Computed properties of Li6Au2IBr3 (C2)

Li6Au2IBr3 was built from Cs3AuI2 (Immm; itself a constructed crystal) by replacing 75% of the I by Br in an ordered pattern, then replacing Cs by Li.

r2SCAN: meta-GGA DFT (our DFT code), gave the structure
HSE06: hybrid DFT (our DFT code), at the r2SCAN geometry
PBEsol: plane-wave DFT (our DFT code), relaxed for itself

Computing times, on virtual CPUs of a shared Intel Xeon server
Method | k-points | One run
r2SCAN (our DFT code) | 4×4×4 | 97 s on 2 CPUs
PBEsol (our DFT code) | 4×4×4 | 85 s on 1 CPU
r2SCAN+D4 (our DFT code) | 4×4×4 | 67 s on 1 CPU
DD-r2SCANH (VASP) | 3×3×2 | not given
HSE06 (our DFT code) | 3×3×3 | 2.4 min on 1 CPU
One run is the wall time to compute the 12-atom cell from scratch, at fixed geometry with those k-points, plus any analysis of its bands, orbitals and charges, which differs between methods. One run of DD-r2SCANH (VASP) leaves out the run for its permittivity. Semilocal runs correct the energies, forces and stresses of HSE06 (our DFT code) for a coarse k-mesh, and a single run's time leaves them out.

Spin-orbit coupling is left out of the properties listed below, though the crystal holds I. The formation energy's elemental references include the Br2 molecule and the I2 molecule. The HSE06 k-mesh is coarse, which can put its gap about 0.05 eV off.

The crystal is monoclinic (C2). Its primitive cell in POSCAR format:
Li6Au2IBr3
1.0
-1.9484 -2.7861 -5.907
1.9484 2.7861 -5.907
3.8852 -5.5638 0
Br I Li Au
3 1 6 2
Direct
0.0834 0.5834 0.75
0.4161 0.9161 0.75
0.9174 0.4174 0.25
0.5868 0.0868 0.25
0.0198 0.9993 0.992
0.4993 0.5198 0.508
0.1491 0.1753 0.508
0.6753 0.6491 0.992
0.3096 0.3469 0.9965
0.8469 0.8096 0.5035
0.7454 0.2454 0.75
0.2509 0.7509 0.25

Method | Band gap (eV) | Formation energy (eV/atom) | Volume per atom (Å³) | Harmonic-mean electron mass (m_e)
r2SCAN | 2.61 | −1.192 | 21.33 | 0.521
HSE06 | 2.65 | n/a | n/a | 0.479
PBEsol | 2.18 | −1.062 | 20.35 | 0.499

In r2SCAN the gap is direct; the valence edge is mainly Au s. The hybrid DD-r2SCANH in the program VASP disagrees on the band gap, giving 3.50 eV.

At 0 K, r2SCAN finds a vibration that is very soft or unstable.